Relaxed surfaces of GaAlAs2 (R3m)

Miller indices refer to the conventional cell with roughly a = 4.0 Å, c = 19.6 Å. A slab's termination, or an adsorbate's site, needn't be the most stable one. Unless it was free, the lattice is the bulk crystal's, which may come from another functional.

A (11-20) slab with CO added as an adsorbate (Al4As8CGa4O), relaxed in r2SCAN with the first 8 atoms held:
18
Lattice="6.9475 0 0 -2.3168 6.5513 0 0 0 19.9579" pbc="T T F"
As 2.318 0.813 5.475
As 4.653 4.081 5.486
Al 2.543 3.115 6.21
Ga -2.101 6.394 6.186
Al 3.334 0.092 7.593
Ga 5.668 3.356 7.614
As 5.665 0.892 7.771
As 1.045 4.181 7.783
As 2.212 0.903 9.658
As 4.511 4.173 9.693
Ga 6.831 0.091 9.835
Al 2.178 3.365 9.854
Ga -0.938 3.125 11.281
Al 1.28 6.46 11.394
As 5.821 0.811 11.963
As 1.172 4.073 11.98
C 2.711 0.579 13.154
O 2.388 0.853 14.199

A (11-20) slab with CO added as an adsorbate (Al4As8CGa4O), relaxed in r2SCAN with the first 8 atoms held:
18
Lattice="6.9475 0 0 -2.3168 6.5513 0 0 0 19.9579" pbc="T T F"
As 2.318 0.813 5.475
As 4.653 4.081 5.486
Al 2.543 3.115 6.21
Ga -2.101 6.394 6.186
Al 3.334 0.092 7.593
Ga 5.668 3.356 7.614
As 5.665 0.892 7.771
As 1.045 4.181 7.783
As 2.201 0.903 9.682
As 4.517 4.161 9.669
Ga 6.821 0.073 9.838
Al 2.182 3.37 9.856
Al 1.382 6.388 11.257
Ga -1.03 3.181 11.396
As 5.813 0.792 11.968
As 1.18 4.089 11.981
C 4.947 3.864 13.242
O 4.648 4.07 14.308

A (11-20) slab with NH3 added as an adsorbate (Al4As8Ga4H3N), relaxed in r2SCAN with the first 8 atoms held:
20
Lattice="6.9475 0 0 -2.3168 6.5513 0 0 0 19.9579" pbc="T T F"
As 2.318 0.813 5.475
As 4.653 4.081 5.486
Al 2.543 3.115 6.21
Ga -2.101 6.394 6.186
Al 3.334 0.092 7.593
Ga 5.668 3.356 7.614
As 5.665 0.892 7.771
As 1.045 4.181 7.783
As 2.226 0.891 9.657
As 4.511 4.169 9.705
Ga 6.836 0.092 9.83
Al 2.173 3.358 9.847
Ga -0.937 3.111 11.289
Al 1.185 6.523 11.529
As 5.791 0.8 11.954
As 1.159 4.094 11.967
H 1.408 0.454 12.93
N 2.389 0.75 13.011
H 2.352 1.774 12.953
H 2.71 0.502 13.942

A (11-20) slab with NH3 added as an adsorbate (Al4As8Ga4H3N), relaxed in r2SCAN with the first 8 atoms held:
20
Lattice="6.9475 0 0 -2.3168 6.5513 0 0 0 19.9579" pbc="T T F"
As 2.318 0.813 5.475
As 4.653 4.081 5.486
Al 2.543 3.115 6.21
Ga -2.101 6.394 6.186
Al 3.334 0.092 7.593
Ga 5.668 3.356 7.614
As 5.665 0.892 7.771
As 1.045 4.181 7.783
As 2.203 0.904 9.689
As 4.53 4.154 9.667
Ga 6.82 0.069 9.835
Al 2.189 3.375 9.851
Al 1.394 6.388 11.256
Ga -1.093 3.236 11.497
As 5.806 0.82 11.958
As 1.165 4.095 11.969
H 3.764 3.733 13.039
H 4.7 5.067 13.005
N 4.736 4.048 13.082
H 5.115 3.809 13.992
